Relaxed structures from a DFT study of the aqueous equilibrium [Sn(H2O)5]²⁺ + C5H7O2⁻ ⇌ [Sn(C5H7O2)(H2O)2]⁺ + 3 H2O; ligand, in any protonation state: acetylacetonate

They can include metastable forms and fragments. Learned potentials proposed many of the starting structures.

A dissolved species (5 C, 11 H, 4 O and 1 Sn atoms, charge +1, singlet), relaxed in B3LYP-D4 in a continuum of water:
21
pbc="F F F"
Sn -1.853 1.506 -0.773
C 0.532 -2.214 -1.517
C 0.096 -0.958 -0.82
O -0.866 -0.321 -1.394
C 0.734 -0.563 0.368
C 0.463 0.583 1.135
C 1.26 0.854 2.377
O -0.441 1.461 0.865
H 1.351 -2.72 -0.991
H -0.33 -2.895 -1.603
H 0.85 -1.963 -2.542
H 1.533 -1.209 0.728
H 1.742 1.841 2.286
H 0.576 0.908 3.239
H 2.022 0.087 2.559
O 0.213 2.518 -1.824
O -2.944 -0.111 0.841
H 0.125 2.644 -2.783
H 0.989 1.942 -1.716
H -2.335 -0.824 1.098
H -3.718 -0.563 0.466

A dissolved species (5 C, 9 H, 3 O and 1 Sn atoms, charge +1, singlet), relaxed in B3LYP-D4 in a continuum of water:
18
pbc="F F F"
Sn -2.463 0.45 1.239
C -0.195 -2.149 -1.597
C -0.402 -1.139 -0.509
O -1.626 -0.994 -0.122
C 0.694 -0.44 0.02
C 0.666 0.48 1.08
C 1.942 1.084 1.584
O -0.402 0.865 1.695
H -0.803 -1.866 -2.471
H -0.563 -3.13 -1.251
H 0.858 -2.234 -1.89
H 1.67 -0.666 -0.406
H 2.819 0.721 1.036
H 1.879 2.182 1.499
H 2.051 0.85 2.656
O -2.041 2.005 -0.463
H -2.79 2.205 -1.053
H -1.294 1.777 -1.046

A dissolved species (5 C, 13 H, 5 O and 1 Sn atoms, charge +1, singlet), relaxed in B3LYP-D4 in a continuum of water:
24
pbc="F F F"
Sn 1.746 -0.778 -0.331
C -2.63 -1.877 -0.148
C -1.428 -1.019 -0.428
O -0.291 -1.603 -0.277
C -1.603 0.315 -0.831
C -0.585 1.218 -1.185
C -0.945 2.597 -1.658
O 0.675 0.961 -1.149
H -3.573 -1.335 -0.293
H -2.573 -2.25 0.888
H -2.606 -2.758 -0.811
H -2.628 0.674 -0.912
H -0.533 2.751 -2.67
H -0.467 3.34 -0.999
H -2.029 2.765 -1.675
O 1.078 0.186 1.704
O 1.648 -2.547 1.862
O 3.178 1.545 0.508
H 1.742 0.881 1.88
H 1.209 -0.505 2.381
H 0.968 -3.22 1.698
H 2.466 -3.048 2.007
H 3.039 2.263 -0.13
H 4.141 1.444 0.566

A dissolved species (5 C, 11 H, 4 O and 1 Sn atoms, charge +1, singlet), relaxed in B3LYP-D4 in a continuum of water:
21
pbc="F F F"
Sn -0.773 -0.987 2.109
C -1.765 0.027 -2.138
C -0.941 -0.067 -0.887
O -1.517 -0.659 0.102
C 0.357 0.47 -0.865
C 1.265 0.451 0.207
C 2.63 1.05 0.039
O 1.032 -0.055 1.369
H -1.232 0.534 -2.952
H -2.699 0.568 -1.913
H -2.05 -0.989 -2.458
H 0.703 0.939 -1.785
H 2.776 1.482 -0.959
H 2.78 1.828 0.806
H 3.388 0.27 0.218
O -1.326 1.479 2.286
O 0.293 -2.922 0.851
H -2.244 1.644 2.557
H -1.229 1.933 1.431
H 0.915 -3.416 1.411
H -0.366 -3.579 0.572

A dissolved species with 12 outer waters (5 C, 35 H, 16 O and 1 Sn atoms, charge +1, singlet), relaxed in B3LYP-D4 in a continuum of water:
57
pbc="F F F"
Sn -0.433 0.249 -0.148
C 1.766 -3.544 -1.216
C 1.447 -2.3 -0.441
O 0.516 -1.565 -0.946
C 2.152 -2.009 0.738
C 2.004 -0.877 1.553
C 2.888 -0.693 2.751
O 1.148 0.068 1.356
H 2.581 -4.121 -0.761
H 0.86 -4.169 -1.278
H 2.038 -3.266 -2.247
H 2.916 -2.725 1.036
H 3.454 0.244 2.633
H 2.26 -0.581 3.649
H 3.585 -1.529 2.886
O 1.423 1.345 -1.453
O -1.44 -1.513 1.322
H 1.106 1.38 -2.397
H 2.302 0.877 -1.454
H -1.908 -0.989 2.031
H -2.159 -1.91 0.774
O 2.114 3.485 0.09
H 1.79 2.819 -0.567
H 2.07 4.347 -0.349
O -2.669 0.069 3.125
H -3.599 0.078 2.798
H -2.315 0.959 2.886
O 0.384 1.303 -3.929
H 0.218 2.164 -4.343
H -0.513 0.901 -3.789
O -1.569 -2.411 -2.586
H -2.246 -2.493 -1.876
H -0.737 -2.243 -2.093
O 1.017 2.585 2.483
H 1.155 1.641 2.251
H 1.365 3.053 1.692
O 4.475 2.157 0.652
H 5.255 2.699 0.462
H 3.702 2.746 0.481
O 3.897 0.263 -1.251
H 4.438 0.43 -2.037
H 4.211 0.919 -0.579
O -1.713 2.571 2.4
H -0.721 2.613 2.41
H -1.958 2.725 1.475
O -2.036 0.118 -3.499
H -2.516 0.549 -2.774
H -1.884 -0.811 -3.182
O -3.369 -2.329 -0.47
H -4.071 -2.971 -0.288
H -3.816 -1.456 -0.577
O -5.227 0.112 2.028
H -5.691 -0.732 2.138
H -4.995 0.152 1.073
O -4.355 0.241 -0.626
H -4.975 0.5 -1.326
H -3.619 0.872 -0.691

A dissolved species with 12 outer waters (5 C, 37 H, 17 O and 1 Sn atoms, charge +1, singlet), relaxed in B3LYP-D4 in a continuum of water:
60
pbc="F F F"
Sn 0.07 -0.077 -1.092
C -4.299 -0.906 0.005
C -3.139 -0.171 -0.605
O -2.053 -0.847 -0.738
C -3.303 1.165 -1.01
C -2.377 1.931 -1.735
C -2.76 3.298 -2.225
O -1.188 1.543 -2.042
H -5.158 -0.248 0.186
H -3.979 -1.375 0.948
H -4.606 -1.718 -0.675
H -4.273 1.621 -0.817
H -2.671 3.329 -3.323
H -2.045 4.035 -1.823
H -3.78 3.576 -1.933
O -0.447 1.053 0.8
O 0.285 -1.965 0.97
O 1.683 2.115 -1.09
H 0.336 1.411 1.304
H -0.941 0.484 1.458
H 0.268 -2.839 0.521
H 1.116 -1.986 1.493
H 2.015 2.235 -2.015
H 2.463 1.829 -0.556
O 1.754 -5.099 1.936
H 1.12 -4.942 1.2
H 1.219 -5.466 2.656
O -2.283 -3.59 -0.936
H -2.211 -2.612 -0.819
H -2.975 -3.866 -0.315
O 0.179 -4.456 -0.283
H 0.687 -4.497 -1.107
H -0.754 -4.242 -0.552
O 2.646 -2.552 2.303
H 2.39 -3.51 2.291
H 2.884 -2.335 3.217
O 3.717 -1.415 0.052
H 3.027 -1.554 -0.615
H 3.377 -1.863 0.863
O 0.54 0.478 4.214
H 0.291 0.992 4.996
H 0.911 1.133 3.581
O 0.974 4.24 0.496
H 1.16 3.548 -0.185
H 0.013 4.362 0.47
O 1.582 2.115 2.21
H 2.388 1.783 1.747
H 1.406 2.996 1.807
O 3.639 1.217 0.622
H 3.724 0.245 0.427
H 4.539 1.574 0.639
O -1.45 -0.628 2.619
H -0.816 -0.301 3.299
H -0.941 -1.308 2.121
O 2.464 2.453 -3.691
H 2.996 1.708 -4.009
H 1.565 2.318 -4.086
O -0.121 2.184 -4.494
H -0.323 1.424 -5.06
H -0.534 1.971 -3.623
